Relaxed structures from a DFT study of a free-standing 0.74 nm diameter [010] nanowire of IrSi (Pnma); 10 atoms per repeat

They can include metastable forms, forms that only their symmetry keeps from distorting, and reference structures, such as a clean host or a free molecule. Many lattices were held, and may come from another functional.

A wire (5 Ir and 5 Si atoms), relaxed in PBEsol:
10
Lattice="3.2566 0 0 0 18.2 0 0 -9.1 15.7617" pbc="T F F"
Ir 0.814 6.759 5.335
Ir 0.814 3.926 6.014
Si 2.442 5.593 6.478
Si 0.814 7.589 7.425
Si 0.814 2.154 7.514
Ir 2.442 3.911 8.283
Ir 2.442 6.559 8.746
Ir 2.442 1.194 8.823
Si 0.814 4.924 9.756
Si 2.442 2.89 10.434

A wire (5 Ir and 5 Si atoms), relaxed in r2SCAN:
10
Lattice="3.2566 0 0 0 18.2 0 0 -9.1 15.7617" pbc="T F F"
Ir 0.814 6.764 5.334
Ir 0.814 3.916 6.002
Si 2.442 5.585 6.482
Si 0.814 7.594 7.424
Si 0.814 2.143 7.498
Ir 2.442 3.912 8.308
Ir 2.442 6.57 8.737
Ir 2.442 1.202 8.811
Si 0.814 4.927 9.768
Si 2.442 2.887 10.446

A wire (5 Ir and 5 Si atoms, net moment 0.7 μB), relaxed in r2SCAN:
10
Lattice="3.2566 0 0 0 18.2 0 0 -9.1 15.7617" pbc="T F F"
Ir 0.814 6.76 5.33
Ir 0.814 3.922 6.001
Si 2.442 5.59 6.481
Si 0.814 7.586 7.421
Si 0.814 2.155 7.51
Ir 2.442 3.916 8.299
Ir 2.442 6.577 8.743
Ir 2.442 1.192 8.818
Si 0.814 4.924 9.768
Si 2.442 2.879 10.438
